Relaxed structures: P-43m Cu3NbS4(100) on I-4 Cu2ZnSnS4(001)

2 cells of Cu3NbS4(100) on 2 of Cu2ZnSnS4(001), with [011] along [110]; the film is strained by −0.9% and −0.9% in the plane and +0.4% along its normal. The learned potential PET-MAD placed the film on the substrate, for up to three pairs of terminations. DFT then relaxed up to 6 Å on each side of the interface, with the rest of the substrate held and the rest of the film rigid, and the same atoms of each slab alone.

The interface (44 Cu, 8 Nb, 72 S, 10 Sn and 10 Zn atoms), relaxed in r2SCAN+rVV10:
144
Lattice="5.3958 5.3958 0 -5.3958 5.3958 0 0 0 61.44" pbc="T T F"
Cu 2.668 2.717 6.799
Zn 0.033 10.752 6.971
S -1.291 3.991 7.359
S 1.276 6.786 7.354
S 1.306 1.464 7.754
S -1.312 9.31 7.75
Sn -2.445 5.202 8.946
Sn 2.458 5.595 8.937
Cu -0.228 2.874 8.971
Cu 0.237 7.917 8.968
S -1.304 1.371 10.342
S 1.247 4.002 10.34
S -1.238 6.794 10.346
S 1.303 9.428 10.339
Zn -2.701 2.701 11.649
Zn 2.698 2.699 11.62
Cu 5.391 5.397 11.632
Cu 0.001 5.392 11.663
S -1.393 4.125 12.939
S 4.003 4.125 12.939
S -4.003 6.666 12.939
S 1.393 6.666 12.939
Sn 0 2.698 14.332
Cu -2.698 5.396 14.332
Cu 2.698 5.396 14.332
Sn 0 8.094 14.332
S -3.968 4.091 15.724
S 1.427 4.091 15.724
S -1.427 6.701 15.724
S 3.968 6.701 15.724
Zn 0 0 17.024
Cu -2.698 2.698 17.024
Cu 2.698 2.698 17.024
Zn 0 5.396 17.024
S 1.305 1.427 18.324
S -1.305 3.968 18.324
S 1.305 6.823 18.324
S -1.305 9.364 18.324
Cu 0 2.698 19.716
Sn -2.698 5.396 19.716
Sn 2.698 5.396 19.716
Cu 0 8.094 19.716
S -1.27 1.393 21.108
S 1.27 4.003 21.108
S -1.27 6.789 21.108
S 1.27 9.399 21.108
Cu 0 0 22.408
Zn -2.698 2.698 22.408
Zn 2.698 2.698 22.408
Cu 0 5.396 22.408
S -1.393 4.125 23.708
S 4.003 4.125 23.708
S -4.003 6.666 23.708
S 1.393 6.666 23.708
Sn 0 2.698 25.101
Cu -2.698 5.396 25.101
Cu 2.698 5.396 25.101
Sn 0 8.094 25.101
S -3.968 4.091 26.493
S 1.427 4.091 26.493
S -1.427 6.701 26.493
S 3.968 6.701 26.493
Cu 2.697 2.697 27.782
Zn -0.001 5.395 27.806
Zn 5.395 5.395 27.802
Cu 2.697 8.093 27.787
S 1.298 1.448 29.089
S -1.32 3.967 29.096
S 1.318 6.825 29.096
S -1.301 9.343 29.09
Cu -0.057 2.666 30.487
Sn -2.701 5.422 30.483
Sn 2.697 5.369 30.484
Cu 0.054 8.125 30.487
S -1.21 1.272 31.895
S 1.266 3.957 31.857
S -1.271 6.834 31.857
S 1.204 9.521 31.895
Zn 2.692 8.092 32.725
Cu -0.008 5.39 33.018
Cu 2.696 2.697 33.074
S 1.365 1.365 34.477
S 4.024 4.032 34.477
S -1.33 4.06 34.464
S 1.324 6.734 34.463
Cu -0.001 2.686 35.812
Nb 2.694 2.699 35.808
Cu -2.703 5.399 35.809
Cu 2.696 5.395 35.807
Cu -0.005 8.106 35.812
Nb 2.695 8.095 35.764
S -4.019 4.022 37.126
S 4.012 6.771 37.126
S 1.355 4.035 37.151
S -1.363 6.759 37.152
Cu 2.695 2.7 38.527
Cu 2.695 8.095 38.503
S -1.379 4.034 39.902
S 4.017 4.034 39.902
S -4.024 6.762 39.903
S 1.372 6.762 39.903
Cu -0.002 2.699 41.24
Nb 2.696 2.697 41.247
Cu -0.002 8.094 41.24
Nb 2.696 8.093 41.247
Cu -2.706 5.395 41.256
Cu 2.69 5.395 41.256
S -1.37 1.371 42.593
S 1.359 4.018 42.593
S -1.37 6.766 42.593
S 1.359 9.414 42.593
Cu 2.695 2.697 43.982
Cu 2.695 8.093 43.982
S -1.379 4.034 45.373
S 4.017 4.034 45.373
S -4.024 6.762 45.374
S 1.372 6.762 45.374
Cu -0.002 2.699 46.712
Nb 2.696 2.697 46.719
Cu -2.706 5.395 46.728
Cu 2.69 5.395 46.728
Cu -0.002 8.094 46.712
Nb 2.696 8.093 46.719
S -1.37 1.371 48.064
S 1.359 4.018 48.064
S -1.37 6.766 48.064
S 1.359 9.414 48.064
Cu 2.689 8.088 49.415
Cu 2.691 2.693 49.486
S -1.377 4.022 50.777
S 1.365 6.76 50.782
S 4.005 4.005 50.885
S -4.016 6.774 50.886
Cu 0 2.758 52.143
Cu -0.004 8.031 52.15
Nb 2.697 8.085 52.108
Cu -2.642 5.39 52.152
Cu 2.632 5.387 52.15
Nb -2.7 8.085 52.293
S 1.315 4.066 53.492
S -1.321 6.704 53.492
S 4.039 6.739 53.488
S 1.347 9.431 53.485
Cu 2.684 8.075 54.641

The strained slab of P-43m Cu3NbS4(100) alone (24 Cu, 8 Nb and 32 S atoms), relaxed in r2SCAN+rVV10:
64
Lattice="5.3958 5.3958 0 -5.3958 5.3958 0 0 0 34.56" pbc="T T F"
Cu 2.69 2.701 6.622
S 1.355 1.359 7.772
S 4.03 4.04 7.77
S -1.317 4.083 7.773
S 1.309 6.715 7.77
Nb 2.693 8.096 8.969
Cu -0.006 2.763 9.119
Cu -2.634 5.397 9.121
Cu 2.622 5.399 9.118
Cu -0.004 8.031 9.117
Nb 2.693 2.7 9.168
S 4.007 6.778 10.38
S 1.377 9.412 10.38
S 1.356 4.034 10.49
S -1.365 6.762 10.491
Cu 2.693 2.7 11.845
Cu 2.693 8.095 11.771
S -1.38 4.034 13.2
S 4.016 4.034 13.2
S -4.025 6.762 13.201
S 1.371 6.762 13.201
Cu -0.004 2.698 14.538
Nb 2.695 2.697 14.545
Cu -0.004 8.094 14.538
Nb 2.694 8.093 14.545
Cu -2.708 5.395 14.554
Cu 2.688 5.394 14.554
S 1.358 4.018 15.891
S -1.372 6.766 15.891
S 4.024 6.766 15.891
S 1.358 9.414 15.891
Cu 2.693 2.697 17.28
Cu 2.693 8.093 17.28
S -1.38 4.034 18.671
S 4.016 4.034 18.671
S -4.025 6.762 18.672
S 1.371 6.762 18.672
Cu -0.004 2.698 20.009
Nb 2.695 2.697 20.016
Cu -2.708 5.395 20.025
Cu 2.688 5.394 20.025
Cu -0.004 8.094 20.009
Nb 2.694 8.093 20.016
S 1.358 4.018 21.362
S -1.372 6.766 21.362
S 4.024 6.766 21.362
S 1.358 9.414 21.362
Cu 2.688 8.088 22.712
Cu 2.69 2.693 22.784
S -1.379 4.022 24.075
S 1.364 6.759 24.08
S 4.004 4.005 24.183
S -4.017 6.773 24.183
Cu -0.002 2.758 25.441
Cu -2.643 5.39 25.449
Cu 2.63 5.387 25.448
Cu -0.005 8.03 25.447
Nb 2.695 8.085 25.406
Nb -2.702 8.085 25.591
S 1.314 4.066 26.79
S -1.323 6.704 26.79
S 4.038 6.738 26.786
S 1.346 9.43 26.783
Cu 2.683 8.075 27.938

The interface (44 Cu, 8 Nb, 72 S, 10 Sn and 10 Zn atoms), relaxed in r2SCAN+rVV10:
144
Lattice="5.3958 5.3958 0 -5.3958 5.3958 0 0 0 61.44" pbc="T T F"
Sn -2.011 4.812 6.613
Cu -0.123 2.827 7.532
S 1.45 4.235 7.731
S 3.944 6.588 7.732
S -4.053 4.078 7.833
S -1.204 6.821 7.814
Zn 2.673 2.724 8.903
Cu 0.039 0.102 9.004
Zn 2.616 7.963 8.988
Cu -0.026 5.345 9.065
S 4.023 4.155 10.348
S -1.45 4.073 10.418
S 1.371 6.588 10.438
S -3.949 6.685 10.403
Sn 0.007 2.693 11.745
Sn -0.009 8.102 11.729
Cu -2.689 5.389 11.787
Cu 2.738 5.356 11.781
S -3.968 4.091 13.179
S 1.427 4.091 13.179
S -1.427 6.701 13.179
S 3.968 6.701 13.179
Zn 0 0 14.479
Cu -2.698 2.698 14.479
Cu 2.698 2.698 14.479
Zn 0 5.396 14.479
S 1.305 1.427 15.779
S -1.305 3.968 15.779
S 1.305 6.823 15.779
S -1.305 9.364 15.779
Cu 0 2.698 17.171
Sn -2.698 5.396 17.171
Sn 2.698 5.396 17.171
Cu 0 8.094 17.171
S -1.27 1.393 18.563
S 1.27 4.003 18.563
S -1.27 6.789 18.563
S 1.27 9.399 18.563
Cu 0 0 19.863
Zn -2.698 2.698 19.863
Zn 2.698 2.698 19.863
Cu 0 5.396 19.863
S -1.393 4.125 21.163
S 4.003 4.125 21.163
S -4.003 6.666 21.163
S 1.393 6.666 21.163
Sn 0 2.698 22.555
Cu -2.698 5.396 22.555
Cu 2.698 5.396 22.555
Sn 0 8.094 22.555
S -3.968 4.091 23.948
S 1.427 4.091 23.948
S -1.427 6.701 23.948
S 3.968 6.701 23.948
Zn 0 0 25.248
Cu -2.698 2.698 25.248
Cu 2.698 2.698 25.248
Zn 0 5.396 25.248
S 1.305 1.427 26.548
S -1.305 3.968 26.548
S 1.305 6.823 26.548
S -1.305 9.364 26.548
Cu -0.007 2.692 27.937
Sn 2.711 5.414 27.948
Cu 0.085 8.181 27.926
Sn -2.737 5.358 27.952
S -1.157 6.726 29.19
S -1.308 1.449 29.348
S 1.345 3.928 29.302
S 1.211 9.464 29.433
Cu 0.057 5.398 30.599
Zn -2.434 7.981 30.573
Zn 2.596 8.02 30.748
Cu 5.142 5.364 30.777
S 1.315 1.398 31.853
S -1.48 4.174 31.964
S 1.139 6.854 32.067
S -1.256 9.244 32.09
Sn 0.909 3.763 32.467
Cu 2.808 5.502 32.492
Cu -2.789 5.544 33.262
S 3.791 6.619 34.569
S 1.224 9.482 34.572
S -1.539 6.752 34.796
S 0.918 3.82 35.023
Nb 2.47 5.336 35.943
Cu 5.178 5.351 35.902
Cu 2.524 8.045 35.876
Nb -2.915 5.35 36.022
Cu 2.502 2.634 36.186
Cu -0.238 5.421 36.189
S 3.837 4.083 37.331
S 1.234 6.732 37.319
S 1.108 1.231 37.389
S -1.623 3.991 37.384
Cu -2.93 5.333 38.746
Cu 2.505 5.382 38.706
S 1.158 4.021 40.119
S -1.592 6.688 40.118
S 3.803 6.688 40.118
S 1.158 9.416 40.119
Cu 2.476 2.653 41.472
Nb -2.913 5.352 41.463
Cu -0.216 5.353 41.456
Nb 2.482 5.352 41.463
Cu 5.18 5.353 41.456
Cu 2.476 8.049 41.472
S 1.146 1.277 42.809
S -1.584 4.025 42.809
S 3.812 4.025 42.809
S 1.146 6.673 42.809
Cu -2.915 5.352 44.198
Cu 2.481 5.352 44.198
S 1.158 4.021 45.59
S -1.592 6.688 45.589
S 3.803 6.688 45.589
S 1.158 9.416 45.59
Cu 2.476 2.653 46.943
Nb -2.913 5.352 46.934
Cu -0.216 5.353 46.927
Nb 2.482 5.352 46.934
Cu 5.18 5.353 46.927
Cu 2.476 8.049 46.943
S 1.146 1.277 48.28
S -1.584 4.025 48.28
S 3.812 4.025 48.28
S 1.146 6.673 48.28
Cu -2.92 5.346 49.631
Cu 2.478 5.347 49.702
S -1.591 6.676 50.993
S 1.152 9.414 50.998
S 1.166 4.032 51.102
S 3.792 6.66 51.101
Nb -2.913 5.344 52.324
Cu 2.54 2.648 52.367
Cu 5.178 5.289 52.365
Cu -0.214 5.413 52.359
Cu 2.418 8.041 52.366
Nb 2.482 5.344 52.509
S 1.134 1.293 53.701
S -1.57 3.997 53.704
S 3.861 3.963 53.708
S 1.102 6.721 53.708
Cu -2.925 5.334 54.856
